Relaxed structures: amorphous SiO2/HfO2 with an oxide layer of 50% Ba and 50% Zr

Each slab has the added oxide between SiO2 below and HfO2 above. Learned potentials melted, quenched and relaxed it. DFT then relaxed only its middle, for up to 12 steps.

A slab (Ba4Hf24O108Si24Zr4), relaxed in r2SCAN:
164
Lattice="10.5 0 0 0 10.5 0 0 0 30" pbc="T T F"
O 8.34 2.939 5.424
O 9.342 5.638 5.663
O 2.795 9.296 5.854
O 4.373 0.968 6.012
O 0.444 3.66 6.022
O 0.24 7.899 5.988
Si 9.357 4.074 6.11
O 2.63 5.498 6.128
O 7.881 7.636 6.384
O 5.598 9.187 6.434
Si 9.432 7.019 6.531
O 2.979 3.093 6.629
O 5.832 3.13 6.552
Si 4.148 9.952 6.559
O 5.072 6.774 6.722
Si 1.552 8.604 6.727
Si 7.42 2.819 6.832
Si 1.805 4.212 6.754
Si 4.413 2.364 6.86
Si 6.339 7.835 6.998
Si 3.541 6.37 7.177
O 8.438 3.956 7.508
O 2.469 7.542 7.591
O 0.802 9.751 7.591
O 7.462 1.465 7.766
O 9.897 6.681 8.071
O 1.189 4.68 8.211
O 3.784 10.035 8.152
O 4.423 2.023 8.449
O 3.766 5.393 8.451
O 6.7 7.83 8.576
Si 0.62 0.262 8.83
O 9.77 1.144 8.816
O 1.883 1.278 8.83
Si 3.447 0.871 9.014
Si 0.252 5.694 9.072
Si 8.202 1.289 9.22
O 7.571 10.458 9.883
Si 4.166 5.527 10.041
O 0.965 6.827 9.982
Si 6.553 7.172 10.018
O 9.876 4.802 10.113
O 7.434 5.83 10.114
O 4.99 6.894 10.206
O 0.809 9.985 10.232
O 8.143 2.449 10.326
O 3.417 0.267 10.522
O 5.017 4.331 10.676
O 2.904 5.704 11.033
Si 8.702 5.492 11.077
O 6.988 8.225 11.145
Si 2.123 10.026 11.247
Si 1.892 6.956 11.29
Si 7.251 9.782 11.307
O 2.5 8.438 11.442
O 3.386 2.733 11.931
Si 7.716 2.806 11.853
O 9.206 6.72 11.878
O 6.166 2.551 12.023
Ba 1.087 2.989 12.095
Si 4.783 3.445 12.055
O 8.271 4.294 12.122
O 5.995 10.466 12.053
O 8.523 9.942 12.33
O 1.685 0.311 12.555
O 1.232 6.537 12.711
O 8.562 1.935 12.964
O 4.927 4.118 13.546
Si 8.567 0.453 13.64
Si 5.558 10.412 13.613
Ba 9.09 7.823 13.944
O 4.837 9.019 13.896
Si 1.774 6.22 14.217
O 4.752 1.096 14.318
O 7.101 0.006 14.401
O 3.342 6.522 14.393
O 1.244 4.695 14.543
O 9.718 0.097 14.638
O 6.8 6.799 14.762
Ba 2.042 0.171 15.026
Zr 5.039 7.425 15.107
Zr 4.779 3.044 15.228
O 0.892 7.247 15.17
O 6.825 2.458 15.551
O 2.801 2.676 15.643
Ba 7.762 4.747 15.955
Hf 6.582 0.712 16.473
Zr 1.456 3.886 16.451
O 5.138 4.571 16.502
O 5.449 9.532 16.552
O 2.6 8.825 16.769
O 2.53 5.572 16.923
O 0.139 2.46 17.091
O 10.373 5.324 17.112
O 4.911 7.128 17.12
Hf 1.468 7.228 17.125
O 5.004 1.656 17.172
Hf 4.242 8.876 18.026
O 7.783 0.638 18.143
Hf 4.316 5.442 18.156
O 7.982 6.851 18.419
O 2.785 3.577 18.487
Zr 9.676 1.664 18.613
O 8.496 3.711 18.652
O 2.99 7.219 18.723
O 3.306 0.213 18.781
O 0.332 7.359 18.816
Hf 4.265 2.104 18.941
Hf 9.46 5.63 18.852
O 0.235 10.474 18.888
O 5.419 3.859 19.092
O 5.811 9.126 19.462
O 5.339 6.369 19.637
Hf 6.94 7.286 20.05
Hf 7.086 0.075 20.105
Hf 1.756 0.263 20.094
O 0.488 2.187 20.058
Hf 7.095 3.515 20.127
O 5.784 1.638 20.155
O 0.413 5.235 20.22
Hf 1.738 7.025 20.25
Hf 1.737 3.722 20.259
O 8.296 1.827 20.569
O 8.007 5.4 20.624
O 2.977 1.985 20.67
O 2.933 5.392 20.684
O 2.427 8.923 20.676
O 8.151 8.956 20.692
O 1.718 0.164 22.313
O 6.969 0.163 22.302
O 1.718 3.662 22.312
O 6.97 3.662 22.302
O 1.72 7.161 22.313
O 6.971 7.162 22.302
O 4.244 0.158 22.507
O 9.496 0.157 22.503
O 4.244 3.658 22.507
O 9.497 3.659 22.502
O 4.245 7.157 22.505
O 9.498 7.159 22.5
Hf 3.131 1.908 22.799
Hf 8.383 1.908 22.787
Hf 3.131 5.407 22.799
Hf 8.383 5.408 22.787
Hf 3.132 8.908 22.797
Hf 8.384 8.908 22.786
Hf 0.466 0.157 23.895
Hf 5.72 0.157 23.889
Hf 0.466 3.657 23.895
Hf 5.72 3.657 23.889
Hf 0.466 7.157 23.894
Hf 5.72 7.157 23.888
O 1.761 1.911 24.271
O 4.574 1.907 24.32
O 7.013 1.91 24.259
O 9.82 1.908 24.315
O 1.76 5.408 24.27
O 4.573 5.408 24.32
O 7.013 5.41 24.257
O 9.819 5.409 24.316
O 1.761 8.91 24.269
O 4.573 8.907 24.32
O 7.012 8.909 24.256
O 9.819 8.907 24.317

A slab (Ba4Hf24O108Si24Zr4), relaxed in r2SCAN:
164
Lattice="10.5 0 0 0 10.5 0 0 0 29" pbc="T T F"
O 6.88 1.986 5.137
O 9.453 3.037 5.126
O 0.9 5.006 5.23
O 8.8 5.603 5.351
O 7.811 8.13 5.372
O 8.746 0.333 5.51
O 3.539 5.602 5.528
O 6.226 5.941 5.63
Si 8.409 1.913 5.712
Si 9.922 4.499 5.746
O 1.839 7.519 5.74
O 4.389 0.881 5.789
O 4.967 3.49 5.835
Si 2.026 5.938 5.994
Si 7.684 6.596 5.973
O 2.057 10.131 6.041
Si 5.539 1.998 6.059
Si 4.941 5.082 6.146
O 10.185 8.838 6.059
Si 8.664 9.329 6.12
Si 1.22 8.806 6.483
Si 3.386 0.126 6.83
O 8.416 2.32 7.284
O 10.035 4.465 7.375
O 3.985 9.291 7.516
O 5.978 1.661 7.605
O 1.813 5.718 7.594
O 7.998 6.759 7.587
O 8.048 9.364 7.64
O 4.933 5.23 7.75
O 3.024 1.074 8.074
O 1.264 8.725 8.105
O 1.68 3.224 8.172
Si 0.859 4.606 8.289
O 5.887 7.891 8.299
Si 7.259 2.281 8.399
Si 7.469 8.053 8.44
Si 4.512 8.521 8.817
Si 2.704 2.32 9.025
O 6.644 3.646 9.11
Si 5.142 4.357 9.09
O 4.103 3.133 9.279
O 3.55 7.314 9.275
O 10.132 10.102 9.501
O 7.857 1.317 9.571
Si 0.753 8.912 9.629
O 0.411 4.873 9.801
O 0.232 7.425 10.013
O 7.832 8.184 9.988
O 4.731 9.522 10.053
Si 9.189 0.654 10.316
O 4.887 5.327 10.386
O 2.15 1.893 10.46
Si 3.771 6.516 10.667
O 10.051 1.891 10.84
Si 0.736 6.094 10.803
O 1.776 9.26 10.874
O 2.331 5.984 11.132
Si 7.788 8.827 11.484
O 8.557 10.257 11.513
Si 0.996 2.041 11.648
Si 4.769 9.117 11.658
Ba 5.623 1.807 11.821
O 4.353 7.542 11.768
O 6.339 9.242 11.999
O 10.414 6.064 12.178
O 8.326 7.647 12.43
O 4.041 10.302 12.401
O 1.103 0.652 12.54
O 1.095 3.319 12.524
Si 1.401 9.555 12.488
O 0.059 8.676 12.713
Si 9.811 7.309 13.067
O 6.854 2.862 13.588
Ba 7.415 5.276 13.565
O 3.994 2.341 13.744
O 2.25 9.207 13.803
Zr 3.429 0.451 14.401
O 9.559 6.66 14.483
O 5.626 8.003 14.626
Ba 2.23 4.094 14.663
O 5.151 4.745 14.694
O 5.483 0.655 14.91
Hf 5.572 2.766 15.121
O 3.031 6.731 15.335
O 1.975 1.377 15.396
Zr 5.01 6.494 15.714
O 0.142 8.62 15.739
Ba 9.805 0.694 15.764
O 7.922 9.15 15.897
O 7.378 6.128 16.034
Hf 2.078 8.352 16.034
Zr 5.943 9.482 16.022
O 3.59 9.729 16.066
Hf 9.028 7.569 16.37
O 7.068 2.903 16.562
O 3.979 2.911 16.697
O 0.418 2.634 17.227
O 5.356 7.937 17.302
Hf 2.23 1.646 17.461
O 5.297 5.38 17.515
O 1.717 7.203 17.591
O 6.036 0.226 17.7
Zr 7.437 4.787 17.673
O 9.351 5.875 17.685
O 1.121 10.369 17.689
O 8.876 0.639 18.321
Hf 7.243 1.799 18.412
O 9.223 8.383 18.377
Hf 4.234 3.871 18.522
O 2.269 3.406 18.681
O 8.697 3.425 18.692
O 3.552 1.065 18.857
O 6.137 3.515 18.939
Hf 0.198 3.365 19.091
Hf 5.327 7.055 19.101
Hf 10.368 10.207 19.204
O 7.297 6.145 19.281
O 3.735 5.67 19.42
Hf 2.202 7.017 19.419
O 3.67 8.391 19.383
Hf 4.894 10.271 19.406
Hf 9.316 6.768 19.475
O 0.587 5.394 19.795
O 0.618 1.535 19.863
O 6.199 8.64 19.943
O 6.22 1.219 20.001
O 0.721 8.384 19.959
O 4.78 3.326 21.56
O 10.03 3.322 21.551
O 4.78 6.827 21.558
O 10.028 6.825 21.552
O 4.782 10.329 21.559
O 10.031 10.326 21.555
O 2.061 3.328 21.747
O 7.309 3.329 21.753
O 2.06 6.826 21.751
O 7.31 6.83 21.759
O 2.061 10.325 21.75
O 7.311 10.331 21.754
Hf 0.946 1.576 22.032
Hf 6.195 1.579 22.043
Hf 0.948 5.075 22.033
Hf 6.198 5.079 22.044
Hf 0.948 8.576 22.035
Hf 6.198 8.58 22.041
Hf 3.531 3.326 23.142
Hf 8.786 3.326 23.14
Hf 3.534 6.825 23.143
Hf 8.788 6.826 23.143
Hf 3.533 10.326 23.142
Hf 8.785 10.328 23.142
O 4.831 1.576 23.519
O 10.083 1.577 23.512
O 4.832 5.077 23.518
O 10.084 5.074 23.508
O 4.832 8.576 23.515
O 10.084 8.571 23.511
O 2.389 1.579 23.558
O 7.64 1.58 23.567
O 2.389 5.076 23.564
O 7.642 5.077 23.569
O 2.389 8.577 23.565
O 7.642 8.582 23.569

A slab (Ba4Hf24O108Si24Zr4), relaxed in r2SCAN:
164
Lattice="10.5 0 0 0 10.5 0 0 0 30" pbc="T T F"
O 8.882 0.385 5.32
O 0.942 1.291 5.413
O 3.593 0.827 5.547
O 0.524 9.231 5.542
O 6.196 0.616 5.632
O 0.556 6.672 5.774
Si 10.387 0.167 5.899
O 7.774 2.646 6.113
O 2.601 3.229 6.055
Si 7.65 1.052 6.165
Si 2.325 1.642 6.156
O 9.667 4.363 6.271
O 2.803 8.039 6.279
Si 1.197 8.036 6.395
Si 4.857 0.524 6.53
O 7.023 5.058 6.535
O 5.389 7.23 6.462
Si 0.125 5.529 6.84
Si 8.195 3.984 6.892
O 4.294 5.002 6.866
Si 5.708 5.776 7.123
Si 4.173 8.086 7.139
O 4.696 9.592 7.232
Si 2.924 4.26 7.27
O 10.269 0.291 7.51
O 1.544 5.079 7.5
O 7.701 0.554 7.717
O 2.305 1.253 7.759
O 4.858 1.587 7.788
O 9.619 6.216 7.934
O 0.794 8.129 7.992
O 8.791 8.791 8.414
Si 8.999 10.402 8.42
O 8.339 3.732 8.488
O 3.883 7.493 8.633
Si 3.509 1.893 8.666
O 3.242 3.494 8.675
O 5.988 5.991 8.711
Si 9.894 7.629 8.671
Si 5.077 7.03 9.692
O 9.239 0.467 9.902
O 3.688 0.971 9.973
Si 8.863 3.678 9.993
O 10.419 3.155 10.06
O 10.035 7.483 10.268
O 5.556 8.456 10.304
O 8.817 5.139 10.719
O 8.015 2.642 10.894
O 0.938 5.382 10.947
O 4.67 6.052 10.92
O 6.839 0.391 10.982
Zr 4.984 10.246 11.143
Ba 1.065 0.316 11.216
Si 8.289 1.011 11.179
O 2.222 2.882 11.169
Si 0.867 3.781 11.24
Si 10.012 6.153 11.191
O 3.142 9.441 11.736
O 4.519 1.853 12.361
Si 3.295 2.897 12.433
O 9.177 0.797 12.468
Si 4.372 5.889 12.515
O 3.52 4.479 12.646
O 0.225 3.583 12.701
O 9.779 6.534 12.727
O 3.503 7.164 12.98
O 1.153 8.306 13.049
Si 2.799 8.615 13.093
O 5.415 10.09 13.258
Ba 7.318 3.518 13.55
O 5.629 5.652 13.48
O 2.498 2.304 13.73
Si 0.391 7.06 13.811
O 1.481 5.908 14.137
O 7.613 8.83 14.307
O 2.971 9.591 14.348
Zr 4.228 0.976 14.415
Hf 1.105 4.012 14.494
Si 6.12 9.259 14.541
O 5.113 8.049 14.939
O 5.423 2.342 15.085
O 10.202 7.53 15.18
Ba 9.395 10.277 15.226
O 10.045 4.618 15.457
O 7.565 5.288 15.451
O 8.12 2.149 15.6
Zr 5.86 6.303 15.55
O 0.483 2.129 15.83
O 5.925 10.383 15.765
O 2.503 3.651 16.007
O 2.978 0.954 16.177
Si 1.954 2.165 16.491
Hf 8.894 6.5 16.46
Ba 2.695 7.836 16.708
Zr 9.246 3.262 16.799
O 4.546 5.604 16.833
O 6.956 7.449 16.846
Hf 6.432 1.883 16.954
O 4.592 2.581 17.631
O 8.069 0.317 17.72
Hf 3.499 4.254 17.803
O 9.198 7.936 17.752
O 7.47 3.341 17.851
O 9.282 5.14 17.901
O 4.542 9.105 17.875
Hf 6.526 9.293 17.926
O 1.991 5.649 17.995
O 2.031 2.353 18.092
Hf 3.737 0.472 18.196
O 1.907 9.773 18.256
O 5.756 0.635 18.461
O 9.852 2.454 18.646
Hf 8.954 0.786 19.589
Hf 8.693 4.107 19.67
Hf 8.836 7.65 19.684
O 7.157 8.965 19.803
O 9.744 9.466 19.758
O 3.115 4.163 19.851
Hf 1.679 5.914 19.937
O 3.118 0.851 20.012
Hf 1.412 2.53 20.046
O 2.827 7.654 20.014
Hf 1.274 9.324 20.046
O 7.708 5.882 20.069
O 0.292 7.32 20.129
O 7.702 2.369 20.215
O 0.303 4.268 20.221
O 0.462 0.872 20.382
O 4.981 5.923 21.221
O 4.977 2.423 21.295
O 4.926 9.424 21.296
O 8.383 0.483 21.669
Hf 4.032 0.671 21.849
O 2.457 2.518 21.826
Hf 4.042 4.17 21.838
O 8.386 4.173 21.75
O 2.526 5.831 21.847
Hf 3.972 7.668 21.768
O 8.387 7.732 21.757
O 2.426 9.461 21.82
Hf 6.9 2.409 22.097
Hf 6.899 5.912 22.097
Hf 6.9 9.41 22.1
O 6.009 0.659 22.722
O 6.011 4.16 22.715
O 6.009 7.66 22.724
O 10.485 2.4 22.753
O 10.484 5.905 22.756
O 10.483 9.403 22.765
Hf 9.421 0.657 23.47
Hf 9.423 4.158 23.457
Hf 9.421 7.658 23.465
O 3.062 0.656 23.643
O 3.064 4.16 23.642
Hf 1.735 2.405 23.69
Hf 1.736 5.906 23.692
O 3.066 7.658 23.653
Hf 1.736 9.403 23.695
O 8.207 2.407 23.816
O 8.205 5.902 23.812
O 8.205 9.404 23.823
O 0.696 0.658 24.539
O 0.696 4.153 24.53
O 0.695 7.652 24.537

A slab (Ba4Hf24O108Si24Zr4), relaxed in r2SCAN:
164
Lattice="10.5 0 0 0 10.5 0 0 0 30" pbc="T T F"
O 8.595 2.858 5.472
O 0.786 3.398 5.649
O 10.207 0.818 5.737
O 5.875 2.416 5.794
O 2.65 5.409 5.811
O 3.262 2.797 5.947
O 3.583 8.041 6.021
O 1.741 9.798 6.013
Si 10.053 2.413 6.075
O 4.184 0.282 6.233
Si 7.246 3.088 6.374
Si 2.167 3.931 6.352
O 9.866 8.601 6.431
Si 4.482 1.883 6.478
Si 0.245 10.005 6.547
O 5.073 6.066 6.585
Si 3.532 6.531 6.625
O 7.477 7.368 6.622
Si 3.209 9.513 6.608
O 7.181 4.684 6.656
Si 6.567 6.095 7.159
Si 8.673 8.107 7.455
O 10.048 2.59 7.685
O 7.49 2.323 7.783
O 2.063 4.099 7.986
O 4.572 2.184 8.067
O 2.935 6.519 8.145
O 0.291 10.341 8.137
O 3.147 9.309 8.211
O 8.343 9.506 8.25
Si 8.811 2.454 8.705
O 8.938 7.068 8.724
O 6.499 6.269 8.78
Si 2.335 5.307 9.057
Si 9.527 10.202 9.147
O 4.888 0.152 9.617
Si 4.882 1.764 9.585
O 9.016 1.139 9.654
O 9.128 3.686 9.706
Si 7.747 6.718 9.739
Si 3.67 9.604 9.722
O 0.812 5.433 9.766
O 3.48 5.123 10.158
O 6.268 2.205 10.327
O 4.366 8.261 10.286
O 9.887 9.236 10.404
O 3.654 2.357 10.455
Si 9.962 4.851 10.576
O 7.02 7.872 10.583
O 8.6 5.844 10.787
O 2.597 10.124 10.829
Si 5.561 7.922 11.293
Si 3.872 5.452 11.688
O 5.169 6.444 11.842
Si 6.521 1.887 11.946
Si 3.805 2.662 12.049
Si 10.1 8.811 11.979
O 7.343 0.468 12.094
O 10.247 4.382 12.051
O 4.535 4.12 12.294
Ba 9.882 1.982 12.403
O 2.555 5.918 12.441
O 0.359 7.431 12.397
Si 2.264 9.928 12.453
O 0.595 9.995 12.509
O 5.022 1.691 12.578
O 7.46 2.974 12.597
O 5.883 8.845 12.563
O 2.365 2.747 12.705
O 8.642 8.797 12.675
O 2.742 8.424 12.77
Si 7.252 9.623 13.004
Si 1.823 7.156 13.181
Ba 7.342 5.317 13.29
O 2.779 0.418 13.551
O 7.188 9.826 14.56
Zr 2.236 2.088 14.672
O 1.759 6.917 14.755
O 0.258 1.898 14.874
O 2.706 3.971 15.24
O 7.869 5.526 15.723
Ba 0.067 5.065 15.861
O 3.399 9.117 15.906
O 3.496 1.71 16.205
O 4.611 5.912 16.375
Zr 3.063 7.29 16.542
Zr 7.376 9.642 16.533
O 9.307 9.989 16.612
Hf 10.124 1.291 16.746
Hf 3.955 3.708 16.79
O 8.21 1.904 16.875
O 5.773 0.226 17.022
O 5.941 3.68 17.07
Hf 6.569 5.842 17.113
O 6.873 7.846 17.19
O 1.345 0.061 17.321
O 0.804 3.023 17.305
Zr 3.506 10.441 17.358
O 1.417 6.628 17.491
Hf 6.57 1.917 18.02
O 3.764 8.333 18.303
O 3.42 4.516 18.426
O 4.499 1.665 18.603
O 9.709 4.872 18.703
O 9.796 8.322 18.691
O 10.163 1.353 18.945
O 7.058 5.733 19.103
Hf 0.504 9.834 19.143
O 7.441 0.322 19.18
Hf 0.62 3.35 19.234
Hf 0.301 6.67 19.233
O 2.523 10.382 19.539
O 7.439 2.907 19.665
O 1.438 5.149 20.07
O 1.459 8.139 20.07
Ba 7.462 8.299 20.073
O 2.188 2.685 20.216
Hf 8.349 4.743 20.233
Hf 3.409 8.444 20.278
Hf 8.661 1.329 20.361
Hf 3.691 1.375 20.383
Hf 3.36 4.703 20.38
O 4.212 6.576 20.749
O 9.733 3.136 20.834
O 9.439 6.427 20.812
O 9.802 10.164 20.838
O 4.606 3.154 20.927
O 4.623 9.997 20.891
O 3.221 1.31 22.518
O 8.471 1.315 22.512
O 3.217 4.813 22.516
O 8.466 4.815 22.513
O 3.22 8.313 22.519
O 8.469 8.307 22.515
O 0.497 1.308 22.714
O 5.748 1.31 22.705
O 0.495 4.81 22.718
O 5.744 4.81 22.706
O 0.496 8.303 22.717
O 5.746 8.31 22.707
Hf 4.631 3.059 22.997
Hf 9.882 3.059 23
Hf 4.63 6.559 22.995
Hf 9.88 6.556 23.006
Hf 4.63 10.06 23
Hf 9.884 10.057 22.999
Hf 1.968 1.307 24.103
Hf 7.218 1.31 24.095
Hf 1.969 4.807 24.104
Hf 7.215 4.809 24.097
Hf 1.968 8.306 24.106
Hf 7.215 8.308 24.098
O 0.819 3.058 24.53
O 3.261 3.058 24.469
O 6.067 3.059 24.523
O 8.509 3.062 24.468
O 0.821 6.557 24.536
O 3.264 6.559 24.472
O 6.068 6.56 24.521
O 8.509 6.558 24.477
O 0.819 10.056 24.529
O 3.261 10.062 24.475
O 6.069 10.06 24.523
O 8.509 10.062 24.466

A slab (Ba4Hf24O108Si24Zr4), relaxed in r2SCAN:
164
Lattice="10.5 0 0 0 10.5 0 0 0 29" pbc="T T F"
O 2.804 2.815 5.076
O 8.186 3.61 5.057
O 5.684 2.677 5.223
O 4.209 0.537 5.287
O 9.304 6.249 5.313
O 7.726 0.898 5.441
O 0.268 4.088 5.397
O 0.856 7.983 5.498
Si 4.201 2.12 5.649
Si 7.235 2.443 5.731
Si 9.264 4.665 5.73
O 8.827 8.846 5.74
O 6.186 9.282 5.719
O 3.549 8.567 5.806
Si 1.425 3.113 5.967
Si 9.853 7.605 6.05
Si 4.667 9.713 6.107
Si 7.643 9.903 6.132
O 0.707 1.694 6.361
Si 2.077 8.446 6.482
O 1.689 9.894 7.086
O 4.124 2.274 7.254
O 8.797 4.752 7.285
O 7.365 2.613 7.354
O 1.978 3.761 7.352
Si 0.971 0.713 7.644
O 2.145 7.383 7.714
O 10.065 7.369 7.676
O 4.688 10.034 7.696
O 7.71 10.076 7.743
O 6.027 7.615 8.09
Si 2.926 2.761 8.221
Si 7.881 3.848 8.271
O 10.11 0.345 8.407
Si 5.123 8.725 8.582
O 1.993 1.491 8.651
O 6.333 4.552 8.652
Si 0.854 7.152 8.679
Si 8.709 10.26 8.983
O 3.667 3.839 9.184
O 1.066 5.746 9.546
O 0.945 8.481 9.562
O 8.897 8.806 9.638
Si 5.056 4.571 9.672
O 8.582 4.067 9.752
O 4.386 8.706 10
O 8.041 0.706 10.12
O 1.188 2.945 10.316
O 4.508 6.032 10.321
Si 1.145 4.554 10.718
O 3.568 1.605 10.817
O 5.527 3.534 10.856
O 8.513 6.634 11.049
O 1.435 0.047 11.056
Si 1.932 1.614 11.072
Si 4.074 7.468 11.057
Si 8.819 8.226 11.139
Si 1.238 8.917 11.066
Si 8.712 4.956 11.193
O 2.494 7.923 11.508
Si 4.884 2.234 11.579
O 10.311 4.811 11.594
Si 7.552 0.419 11.673
O 6.012 1.067 11.743
O 2.396 4.627 11.794
O 10.335 8.478 11.849
O 7.687 9.218 11.832
O 7.898 4.439 12.431
O 4.912 7.601 12.41
O 1.758 2.14 12.616
O 8.565 0.979 12.761
O 4.227 2.956 12.927
Si 2.646 3.473 12.981
Ba 5.825 5.267 13.718
Zr 5.114 8.91 14.058
O 2.144 4.065 14.348
O 6.524 10.206 14.251
Ba 0.793 7.159 14.398
Ba 9.78 3.128 14.507
O 3.29 9.453 14.53
Zr 8.704 10.289 14.518
O 0.283 10.404 14.489
O 8.831 8.158 14.851
O 5.828 7.535 15.216
Zr 1.904 0.022 15.644
O 3.45 1.592 15.645
O 8.456 1.264 15.661
O 4.373 4.687 15.757
O 0.075 5.221 15.973
O 7.064 5.385 16.045
Zr 2.838 3.329 16.232
Hf 7.676 7.365 16.238
O 1 2.007 16.281
O 1.244 8.557 16.326
Ba 5.995 1.313 16.624
O 7.059 9.134 17.052
Hf 5.508 5.159 17.393
O 9.351 7.13 17.723
O 1.758 0.008 17.774
O 4.281 3.328 17.803
Hf 0.051 5.116 17.867
O 4.295 6.904 17.92
O 4.464 10.125 17.932
O 9.533 3.265 17.975
O 9.761 10.346 18.047
O 1.705 3.848 18.115
Hf 0.529 8.635 18.148
Hf 0.39 1.627 18.179
O 6.777 6.741 18.216
Hf 5.595 8.527 18.34
O 1.312 6.564 18.57
O 6.695 4.128 18.653
O 7.248 1.407 18.988
Hf 3.123 10.461 19.401
Hf 3.233 3.235 19.503
Hf 8.155 3.186 19.455
Hf 3.041 6.958 19.508
Hf 8.302 7.037 19.523
Hf 8.351 10.384 19.509
O 1.849 1.686 19.563
O 1.928 8.761 19.583
O 7.073 8.783 19.739
O 9.288 5.194 19.81
O 4.327 1.602 20.022
O 9.6 1.579 20.016
O 3.948 5.131 19.972
O 9.633 8.542 19.959
O 4.353 8.576 20.021
O 3.104 3.364 21.629
O 8.355 3.373 21.632
O 3.11 6.87 21.628
O 8.358 6.869 21.633
O 3.108 10.376 21.632
O 8.359 10.369 21.632
O 0.383 3.37 21.828
O 5.633 3.368 21.826
O 0.386 6.868 21.822
O 5.636 6.87 21.829
O 0.385 10.369 21.83
O 5.638 10.37 21.823
Hf 4.519 1.618 22.116
Hf 9.771 1.619 22.116
Hf 4.522 5.119 22.112
Hf 9.769 5.119 22.116
Hf 4.523 8.621 22.114
Hf 9.771 8.618 22.116
Hf 1.857 3.368 23.215
Hf 7.104 3.368 23.216
Hf 1.857 6.867 23.211
Hf 7.108 6.868 23.219
Hf 1.857 10.369 23.217
Hf 7.106 10.369 23.216
O 0.708 1.62 23.643
O 3.15 1.62 23.591
O 5.957 1.618 23.642
O 8.399 1.621 23.587
O 0.71 5.122 23.641
O 3.152 5.118 23.582
O 5.959 5.119 23.64
O 8.401 5.121 23.591
O 0.711 8.616 23.642
O 3.151 8.621 23.583
O 5.96 8.622 23.644
O 8.402 8.619 23.589

A slab (Ba4Hf24O108Si24Zr4), relaxed in r2SCAN:
164
Lattice="10.5 0 0 0 10.5 0 0 0 29" pbc="T T F"
O 7.322 1.73 5.047
O 6.641 9.567 5.127
O 9.236 10.458 5.156
O 7.495 7.1 5.313
O 0.609 8.67 5.272
O 7.77 4.581 5.365
O 1.306 0.767 5.515
Si 7.697 0.242 5.599
O 10.034 6.24 5.578
O 4.83 7.526 5.715
O 2.22 6.694 5.772
Si 0.179 10.134 5.81
Si 6.352 8.117 5.859
O 3.028 2.708 5.986
Si 7.357 3.101 5.953
Si 8.454 5.959 5.955
O 4.219 4.967 6.075
Si 0.727 7.261 6.073
Si 3.73 6.478 6.339
O 5.844 3.1 6.571
Si 1.938 1.7 6.688
Si 4.263 3.494 6.742
O 8.655 2.882 6.882
O 7.672 0.173 7.233
O 6.643 8.289 7.442
O 0.143 10.117 7.44
O 0.671 2.4 7.488
O 8.443 6.073 7.588
O 0.541 7.594 7.673
O 2.887 0.908 7.774
O 3.634 6.554 7.937
Si 9.725 2.888 8.069
Si 7.491 9.409 8.242
O 3.903 3.24 8.334
Si 0.024 8.908 8.521
O 10.012 4.357 8.704
O 8.904 8.754 8.725
O 6.065 5.83 8.78
Si 3.472 1.76 9.009
Si 7.644 6.087 8.951
O 9.092 1.889 9.21
Si 4.612 6.456 9.279
O 6.687 9.812 9.524
O 4.831 1.177 9.6
O 0.726 9.477 9.841
O 2.272 1.44 10.102
O 4.917 7.828 10.056
O 8.324 6.339 10.294
Si 5.932 0.371 10.437
O 3.95 5.502 10.422
O 3.116 9.471 10.533
Si 1.847 10.422 10.615
Si 8.512 1.949 10.704
O 7.007 1.434 10.92
Ba 10.492 5.141 10.951
O 8.38 3.495 11.251
Si 4.317 8.715 11.322
O 9.475 0.999 11.547
O 5.707 3.899 11.512
O 5.335 10.002 11.663
Si 4.263 4.619 11.754
O 2.807 3.839 12.007
O 1.342 0.098 12.135
Si 7.148 3.905 12.334
O 3.958 7.946 12.63
Si 10.351 0.346 12.734
O 7.438 5.348 12.96
O 9.758 9.455 13.275
O 7.246 2.739 13.446
O 4.303 4.994 13.376
Si 2.981 3.967 13.71
O 10.415 1.43 13.919
O 3.157 2.537 14.342
O 9.594 4.328 14.261
O 1.95 4.925 14.524
Ba 5.327 1.067 14.577
Zr 8.822 2.394 14.82
O 7.7 7.695 14.788
Zr 8.018 5.746 14.87
O 7.861 0.585 15.036
Ba 4.315 7.387 15.023
Zr 8.795 9.336 15.03
O 6.072 5.585 15.696
Ba 1.82 0.683 15.837
Hf 0.444 4.613 15.828
O 7.695 3.746 15.976
O 4.315 9.737 16.116
O 9.697 6.114 16.177
O 10.294 2.757 16.294
O 10.187 9.671 16.303
O 5.157 3.006 16.383
Si 6.225 4.182 16.49
O 0.972 4.754 17.811
O 3.353 1.084 17.962
O 3.391 7.743 17.971
O 8.639 8.018 18.02
O 5.877 0.889 18.114
O 8.668 0.939 18.061
O 6.201 4.604 18.075
O 5.879 7.932 18.09
Hf 4.616 9.671 18.107
O 0.716 0.914 18.179
O 3.639 4.507 18.169
O 0.67 7.971 18.189
O 8.948 4.444 18.29
Hf 4.604 2.613 18.429
Zr 9.831 2.578 18.447
Hf 9.853 6.344 18.389
Hf 9.899 9.683 18.407
Hf 4.615 6.251 18.613
Hf 2.079 0.941 19.646
Hf 7.246 0.892 19.614
Hf 2.073 4.499 19.605
Hf 2.051 7.961 19.615
Hf 7.262 8.025 19.603
O 3.183 9.695 19.624
Hf 7.462 4.465 19.72
O 8.395 2.636 19.931
O 3.146 2.714 19.886
O 8.427 6.294 19.872
O 8.438 9.712 19.882
O 0.646 2.818 20.009
O 5.889 2.753 20.023
O 0.649 6.148 20.045
O 3.192 6.227 20.019
O 5.93 6.195 20.118
O 0.68 9.711 20.099
O 5.899 9.688 20.051
O 7.049 0.965 21.747
O 7.047 4.467 21.747
O 7.048 7.964 21.745
O 1.8 0.964 21.758
O 1.799 4.462 21.754
O 1.8 7.968 21.753
O 4.521 0.968 21.94
O 9.774 0.965 21.948
O 4.518 4.465 21.939
O 9.773 4.467 21.947
O 4.522 7.966 21.947
O 9.771 7.968 21.942
Hf 0.389 2.716 22.239
Hf 5.638 2.717 22.227
Hf 0.385 6.219 22.233
Hf 5.635 6.215 22.229
Hf 0.39 9.716 22.238
Hf 5.638 9.717 22.227
Hf 3.056 0.965 23.339
Hf 8.302 0.964 23.333
Hf 3.051 4.464 23.337
Hf 8.299 4.465 23.334
Hf 3.051 7.965 23.338
Hf 8.299 7.965 23.332
O 1.757 2.717 23.715
O 7.005 2.718 23.701
O 1.754 6.22 23.705
O 7.001 6.216 23.704
O 1.759 9.715 23.713
O 7.006 9.717 23.701
O 4.201 2.716 23.756
O 9.446 2.715 23.76
O 4.196 6.212 23.758
O 9.444 6.218 23.757
O 4.202 9.719 23.756
O 9.448 9.713 23.76
